Relaxed structures: Pnnm RuP2(101) on Pnnm OsP2(101)

1 cell of RuP2(101) on 1 of OsP2(101), with [10-1] along [10-1]; the film is strained by +0.1% and +0.1% in the plane and +0.2% along its normal. The learned potential PET-MAD placed the film on the substrate, for up to three pairs of terminations. DFT then relaxed up to 6 Å on each side of the interface, with the rest of the substrate held and the rest of the film rigid, and the same atoms of each slab alone.

The interface (18 Os, 72 P and 18 Ru atoms), relaxed in r2SCAN+rVV10:
108
Lattice="5.8719 0 0 0 5.8946 0 0 0 57.6" pbc="T T F"
P 5.146 3.721 7.066
P 2.208 5.129 7.062
Os 2.994 3.022 7.471
Os 0.06 5.828 7.473
P 3.725 0.76 7.578
P 0.787 2.197 7.577
P 3.655 3.693 9.499
P 0.72 5.153 9.499
Os 4.367 0.008 9.918
Os 1.428 2.942 9.916
P 2.166 0.752 10.309
P 5.098 2.198 10.31
P 2.19 3.696 12.008
P 5.126 5.146 12.008
Os 2.907 0 12.421
Os 5.843 2.947 12.421
P 0.689 0.748 12.834
P 3.625 2.199 12.834
P 0.727 3.696 14.548
P 3.663 5.146 14.548
Os 1.444 0 14.961
Os 4.38 2.947 14.961
P 5.098 0.748 15.374
P 2.162 2.199 15.374
P 5.136 3.696 17.087
P 2.2 5.146 17.087
Os 5.853 0 17.501
Os 2.917 2.947 17.501
P 3.634 0.748 17.914
P 0.698 2.199 17.914
P 3.672 3.696 19.627
P 0.736 5.146 19.627
Os 4.39 0 20.041
Os 1.454 2.947 20.041
P 2.171 0.748 20.454
P 5.107 2.199 20.454
P 2.209 3.696 22.167
P 5.145 5.146 22.167
Os 2.926 0 22.581
Os 5.862 2.947 22.581
P 0.708 0.748 22.994
P 3.644 2.199 22.994
P 0.753 3.695 24.708
P 3.689 5.145 24.707
Os 4.408 2.947 25.121
Os 1.472 5.893 25.121
P 5.127 0.75 25.537
P 2.191 2.196 25.537
P 5.173 3.695 27.249
P 2.237 5.144 27.249
Os 0.02 0 27.662
Os 2.955 2.945 27.663
P 3.675 0.748 28.078
P 0.739 2.196 28.078
P 3.729 3.69 29.782
P 0.793 5.148 29.782
Ru 4.454 0 30.189
Ru 1.517 2.944 30.189
P 2.242 0.745 30.6
P 5.178 2.199 30.601
P 2.31 3.691 32.293
P 5.247 5.146 32.293
Ru 3.035 0 32.703
Ru 0.099 2.944 32.704
P 0.823 0.743 33.112
P 3.758 2.2 33.112
P 0.891 3.68 34.805
P 3.833 5.159 34.802
Ru 4.551 2.945 35.215
Ru 1.62 5.893 35.213
P 5.278 0.728 35.625
P 2.339 2.216 35.624
P 5.339 3.68 37.325
P 2.409 5.159 37.322
Ru 3.127 2.945 37.735
Ru 0.196 5.893 37.733
P 3.854 0.728 38.145
P 0.915 2.216 38.144
P 3.914 3.68 39.846
P 0.984 5.159 39.842
Ru 1.703 2.945 40.255
Ru 4.643 5.893 40.254
P 2.429 0.728 40.665
P 5.362 2.216 40.664
P 2.49 3.68 42.366
P 5.432 5.159 42.362
Ru 0.278 2.945 42.776
Ru 3.219 5.893 42.774
P 1.005 0.728 43.186
P 3.938 2.216 43.184
P 1.066 3.68 44.886
P 4.007 5.159 44.883
Ru 4.726 2.945 45.296
Ru 1.794 5.893 45.294
P 5.452 0.728 45.706
P 2.513 2.216 45.704
P 5.487 3.696 47.401
P 2.555 5.144 47.399
Ru 3.289 2.955 47.776
Ru 0.356 5.886 47.776
P 4.01 0.735 48.202
P 1.071 2.211 48.201
P 3.999 3.701 50.095
P 1.065 5.139 50.094
Ru 4.737 0.062 50.2
Ru 1.799 2.883 50.202
P 2.578 0.771 50.604
P 5.515 2.175 50.608

The strained slab of Pnnm RuP2(101) alone (36 P and 18 Ru atoms), relaxed in r2SCAN+rVV10:
54
Lattice="5.8719 0 0 0 5.8946 0 0 0 34.56" pbc="T T F"
P 3.838 3.715 6.93
P 0.902 5.115 6.93
Ru 1.682 3.007 7.283
Ru 4.618 5.822 7.283
P 2.407 0.754 7.516
P 5.342 2.18 7.516
P 2.369 3.689 9.33
P 5.306 5.14 9.33
Ru 3.08 0.008 9.727
Ru 0.143 2.927 9.727
P 0.88 0.743 10.141
P 3.814 2.192 10.141
P 0.933 3.675 11.831
P 3.875 5.154 11.828
Ru 4.593 2.941 12.241
Ru 1.662 5.888 12.239
P 2.381 2.211 12.649
P 5.32 0.724 12.65
P 2.45 5.154 14.348
P 5.381 3.675 14.351
Ru 3.169 2.941 14.761
Ru 0.237 5.888 14.759
P 3.896 0.724 15.171
P 0.957 2.211 15.169
P 3.956 3.675 16.871
P 1.026 5.154 16.868
Ru 1.744 2.941 17.281
Ru 4.685 5.888 17.279
P 2.471 0.724 17.691
P 5.404 2.211 17.689
P 2.532 3.675 19.391
P 5.473 5.154 19.388
Ru 0.32 2.941 19.801
Ru 3.26 5.888 19.799
P 1.047 0.724 20.211
P 3.98 2.211 20.21
P 1.107 3.675 21.911
P 4.049 5.154 21.908
Ru 4.767 2.941 22.321
Ru 1.836 5.888 22.319
P 5.494 0.724 22.731
P 2.555 2.211 22.73
P 5.528 3.691 24.427
P 2.597 5.14 24.425
Ru 3.331 2.95 24.802
Ru 0.398 5.881 24.801
P 4.051 0.73 25.227
P 1.113 2.206 25.226
P 4.041 3.696 27.121
P 1.106 5.135 27.12
Ru 4.778 0.058 27.226
Ru 1.84 2.878 27.227
P 2.62 0.767 27.63
P 5.557 2.171 27.634
